Relaxed crystal structures

Zr2ON2 (C2/m), relaxed in r2SCAN+rVV10:
{"group": "C2/m", "cell": {"a": 13.634, "b": 3.292, "c": 8.224, "beta": 100.32}, "sites": [["Zr", "4i", 0.1299, 0, 0.4751], ["Zr", "4i", 0.1945, 0, 0.1314], ["Zr", "4i", 0.4685, 0, 0.1924], ["O", "2a", 0, 0, 0], ["O", "4i", 0.2901, 0, 0.3809], ["N", "4i", 0.0351, 0, 0.6566], ["N", "4i", 0.3276, 0, 0.0341], ["N", "4i", 0.3737, 0, 0.7129]]}
